Relaxed structures: Pm-3m NiAl(110) on Pm-3m PrCd(110)

11 cells of NiAl(110) on 6 of PrCd(110), with [1-13] along [1-12]; the film is strained by −0.5% and −0.5% in the plane and +0.4% along its normal. The learned potential PET-MAD placed the film on the substrate, for up to three pairs of terminations. DFT then relaxed up to 6 Å on each side of the interface, with the rest of the substrate held and the rest of the film rigid, and the same atoms of each slab alone.

The interface (66 Al, 30 Cd, 66 Ni and 30 Pr atoms), relaxed in r2SCAN+rVV10:
192
Lattice="7.6992 5.4442 0 -7.6992 10.8883 0 0 0 38.4" pbc="T T F"
Pr -3.849 5.443 7.214
Pr 0 5.443 7.214
Pr 3.85 5.443 7.214
Pr -7.699 10.887 7.214
Pr -3.849 10.887 7.214
Pr 0 10.887 7.214
Cd -1.921 2.724 7.471
Cd 1.928 2.724 7.471
Cd -5.771 8.168 7.471
Cd -1.921 8.168 7.471
Cd 1.928 8.168 7.471
Cd -1.921 13.612 7.471
Cd -1.919 5.447 9.884
Cd 1.931 5.447 9.884
Cd 5.78 5.447 9.884
Cd -5.769 10.891 9.884
Cd -1.919 10.891 9.884
Cd 1.931 10.891 9.884
Pr -0.004 2.72 10.163
Pr 3.846 2.72 10.163
Pr -3.854 8.164 10.163
Pr -0.004 8.164 10.163
Pr 3.846 8.164 10.163
Pr -0.004 13.608 10.163
Pr 0 0 12.858
Cd -1.925 2.722 12.858
Cd 1.925 2.722 12.858
Pr -3.85 5.444 12.858
Pr 0 5.444 12.858
Pr 3.85 5.444 12.858
Cd -5.774 8.166 12.858
Cd -1.925 8.166 12.858
Cd 1.925 8.166 12.858
Pr -3.85 10.888 12.858
Pr 0 10.888 12.858
Cd -1.925 13.61 12.858
Cd -1.919 5.498 15.493
Cd 1.921 5.477 15.486
Cd 5.79 5.477 15.507
Pr 3.851 8.209 15.504
Cd -5.829 10.926 15.539
Cd -1.869 10.924 15.543
Cd 1.908 10.939 15.515
Pr 3.858 2.729 15.624
Pr -0.016 2.77 15.635
Pr -3.86 8.228 15.63
Pr 0.025 8.194 15.64
Pr 0.001 13.646 15.737
Pr 3.769 5.392 18.219
Pr -3.777 5.629 18.23
Pr 0.005 5.495 18.273
Cd 2.239 8.201 18.295
Cd 5.455 8.246 18.292
Pr -3.855 10.931 18.329
Pr -0.147 0.243 18.422
Cd 1.93 2.742 18.449
Cd -1.903 8.266 18.447
Pr 0.143 10.781 18.438
Cd -5.745 8.301 18.573
Cd -1.989 13.611 18.576
Ni 3.844 8.297 20.709
Al -1.352 3.129 20.901
Ni 1.07 3.39 20.948
Al 3.528 3.575 20.905
Ni -2.454 5.343 20.914
Ni 2.443 5.806 20.904
Al -3.54 7.568 20.887
Al 1.342 8.025 20.909
Al -2.082 10.013 20.919
Al -5.623 12.008 20.913
Ni -3.124 12.228 20.931
Al 4.943 6.121 20.975
Ni -1.075 7.753 20.964
Ni -4.586 9.795 20.95
Al 2.745 10.467 20.996
Al -0.711 12.52 20.986
Ni 1.73 12.664 20.987
Ni -1.737 14.808 20.963
Al 0.706 14.948 20.997
Ni -0.344 0.869 21.124
Ni 0.334 10.276 21.146
Al -0.003 5.575 21.18
Al 3.164 7.082 22.89
Al 4.529 9.506 22.894
Al -3.853 11.018 22.94
Al 0.378 2.14 23
Ni 2.809 2.366 22.953
Ni -0.735 4.302 23.046
Al 1.761 4.584 22.98
Ni 4.192 4.844 22.976
Al 6.636 5.066 23.026
Ni -4.196 6.303 22.979
Al -1.768 6.56 22.986
Ni 0.729 6.841 23.046
Ni 5.617 7.319 23.006
Al -5.259 8.53 22.971
Ni -2.821 8.776 22.954
Al -0.389 9.001 23.011
Ni 2.074 9.268 23.019
Ni -6.3 10.782 23.022
Ni -1.407 11.251 23.024
Al 1.055 11.523 23.041
Al -2.451 13.499 22.959
Ni -0.008 13.736 22.996
Ni -0.336 0.867 25.023
Al -1.411 3.092 25.039
Ni 1.041 3.358 25.028
Al 3.496 3.594 25.008
Ni -2.469 5.316 24.992
Al -0.003 5.572 25.024
Ni 2.462 5.828 24.989
Al 4.897 6.068 25.014
Al -3.504 7.55 25.011
Ni -1.05 7.784 25.034
Al 1.402 8.049 25.042
Ni 3.845 8.294 24.965
Ni -4.55 9.78 24.999
Al -2.117 10.014 25.016
Ni 0.328 10.275 25.029
Al 2.796 10.521 25.017
Al -5.591 12.019 25.015
Ni -3.157 12.253 24.996
Al -0.707 12.505 25.024
Ni 1.75 12.76 25.038
Ni -1.758 14.716 25.03
Al 0.697 14.972 25.022
Al 0.346 2.108 27.044
Al 1.746 4.582 27.044
Al 6.645 5.077 27.044
Al -1.754 6.562 27.044
Al 3.145 7.057 27.044
Al -5.254 8.542 27.044
Al -0.354 9.037 27.044
Al 4.545 9.531 27.044
Al -3.854 11.016 27.044
Al 1.046 11.511 27.044
Al -2.454 13.491 27.044
Ni 2.796 2.355 27.053
Ni -0.704 4.335 27.053
Ni 4.195 4.829 27.053
Ni -4.204 6.314 27.053
Ni 0.696 6.809 27.053
Ni 5.595 7.304 27.053
Ni -2.804 8.789 27.053
Ni 2.096 9.284 27.053
Ni -6.303 10.769 27.053
Ni -1.404 11.263 27.053
Ni -0.004 13.738 27.053
Ni -0.355 0.871 29.027
Ni 1.045 3.345 29.027
Ni -2.455 5.325 29.027
Ni 2.445 5.82 29.027
Ni -1.055 7.799 29.027
Ni 3.844 8.294 29.027
Ni -4.555 9.779 29.027
Ni 0.345 10.274 29.027
Ni -3.155 12.254 29.027
Ni 1.745 12.749 29.027
Ni -1.755 14.728 29.027
Al -1.405 3.098 29.081
Al 3.494 3.593 29.081
Al -0.005 5.573 29.081
Al 4.894 6.068 29.081
Al -3.505 7.552 29.081
Al 1.395 8.047 29.081
Al -2.105 10.027 29.081
Al 2.795 10.522 29.081
Al -5.605 12.007 29.081
Al -0.705 12.502 29.081
Al 0.695 14.976 29.081
Ni 2.795 2.356 31.01
Ni -0.704 4.336 31.01
Ni 4.195 4.831 31.01
Ni -4.204 6.316 31.01
Ni 0.696 6.811 31.01
Ni 5.595 7.305 31.01
Ni -2.804 8.79 31.01
Ni 2.095 9.285 31.01
Ni -6.304 10.77 31.01
Ni -1.404 11.265 31.01
Ni -0.004 13.739 31.01
Al 0.345 2.11 31.153
Al 1.745 4.585 31.153
Al 6.645 5.08 31.153
Al -1.754 6.564 31.153
Al 3.145 7.059 31.153
Al -5.254 8.544 31.153
Al -0.355 9.039 31.153
Al 4.545 9.534 31.153
Al -3.854 11.019 31.153
Al 1.045 11.514 31.153
Al -2.454 13.493 31.153

The strained slab of Pm-3m NiAl(110) alone (66 Al and 66 Ni atoms), relaxed in r2SCAN+rVV10:
132
Lattice="7.6992 5.4442 0 -7.6992 10.8883 0 0 0 24" pbc="T T F"
Al -1.403 3.1 6.82
Al 3.497 3.595 6.82
Al -0.003 5.575 6.82
Al 4.896 6.07 6.82
Al -3.503 7.554 6.82
Al 1.397 8.05 6.82
Al -2.103 10.029 6.82
Al 2.797 10.524 6.82
Al -5.602 12.009 6.82
Al -0.703 12.504 6.82
Al 0.697 14.978 6.82
Ni -0.353 0.873 7.031
Ni 1.047 3.348 7.031
Ni -2.453 5.327 7.031
Ni 2.447 5.822 7.031
Ni -1.053 7.802 7.031
Ni 3.846 8.297 7.031
Ni -4.553 9.782 7.031
Ni 0.347 10.277 7.031
Ni -3.153 12.256 7.031
Ni 1.747 12.751 7.031
Ni -1.753 14.731 7.031
Al 0.347 2.11 8.946
Al 1.747 4.585 8.946
Al 6.646 5.08 8.946
Al -1.753 6.564 8.946
Al 3.147 7.059 8.946
Al -5.252 8.544 8.946
Al -0.353 9.039 8.946
Al 4.547 9.534 8.946
Al -3.852 11.019 8.946
Al 1.047 11.514 8.946
Al -2.453 13.493 8.946
Ni 2.797 2.358 8.957
Ni -0.703 4.337 8.957
Ni 4.197 4.832 8.957
Ni -4.203 6.317 8.957
Ni 0.697 6.812 8.957
Ni 5.596 7.307 8.957
Ni -2.803 8.792 8.957
Ni 2.097 9.287 8.957
Ni -6.302 10.771 8.957
Ni -1.403 11.266 8.957
Ni -0.003 13.741 8.957
Ni -0.353 0.873 10.964
Al -1.402 3.1 10.98
Ni 1.047 3.347 10.964
Al 3.497 3.595 10.98
Ni -2.452 5.327 10.964
Al -0.003 5.574 10.98
Ni 2.447 5.822 10.964
Al 4.897 6.069 10.98
Al -3.502 7.554 10.98
Ni -1.052 7.802 10.964
Al 1.397 8.049 10.98
Ni 3.847 8.296 10.964
Ni -4.552 9.781 10.964
Al -2.102 10.029 10.98
Ni 0.347 10.276 10.964
Al 2.797 10.524 10.98
Al -5.602 12.008 10.98
Ni -3.152 12.256 10.964
Al -0.703 12.503 10.98
Ni 1.747 12.751 10.964
Ni -1.752 14.731 10.964
Al 0.697 14.978 10.98
Al 0.347 2.11 13.006
Ni 2.797 2.357 13.014
Ni -0.702 4.337 13.014
Al 1.747 4.585 13.006
Ni 4.197 4.832 13.014
Al 6.647 5.079 13.006
Ni -4.202 6.317 13.014
Al -1.752 6.564 13.006
Ni 0.698 6.811 13.014
Al 3.147 7.059 13.006
Ni 5.597 7.306 13.014
Al -5.252 8.544 13.006
Ni -2.802 8.791 13.014
Al -0.352 9.039 13.006
Ni 2.097 9.286 13.014
Al 4.547 9.534 13.006
Ni -6.302 10.771 13.014
Al -3.852 11.018 13.006
Ni -1.402 11.266 13.014
Al 1.047 11.513 13.006
Al -2.452 13.493 13.006
Ni -0.002 13.741 13.014
Ni -0.353 0.873 14.989
Al -1.403 3.1 15.042
Ni 1.046 3.348 14.989
Al 3.496 3.595 15.042
Ni -2.453 5.327 14.989
Al -0.004 5.575 15.042
Ni 2.446 5.822 14.989
Al 4.896 6.07 15.042
Al -3.503 7.555 15.042
Ni -1.053 7.802 14.989
Al 1.396 8.05 15.042
Ni 3.846 8.297 14.989
Ni -4.553 9.781 14.989
Al -2.103 10.03 15.042
Ni 0.346 10.276 14.989
Al 2.796 10.524 15.042
Al -5.603 12.009 15.042
Ni -3.153 12.256 14.989
Al -0.703 12.504 15.042
Ni 1.746 12.751 14.989
Ni -1.753 14.731 14.989
Al 0.696 14.979 15.042
Ni 2.797 2.358 16.972
Ni -0.703 4.338 16.972
Ni 4.197 4.833 16.972
Ni -4.202 6.318 16.972
Ni 0.697 6.813 16.972
Ni 5.597 7.308 16.972
Ni -2.802 8.793 16.972
Ni 2.097 9.287 16.972
Ni -6.302 10.772 16.972
Ni -1.403 11.267 16.972
Ni -0.003 13.742 16.972
Al 0.347 2.112 17.115
Al 1.747 4.587 17.115
Al 6.646 5.082 17.115
Al -1.753 6.567 17.115
Al 3.147 7.062 17.115
Al -5.252 8.546 17.115
Al -0.353 9.041 17.115
Al 4.547 9.536 17.115
Al -3.853 11.021 17.115
Al 1.047 11.516 17.115
Al -2.453 13.496 17.115
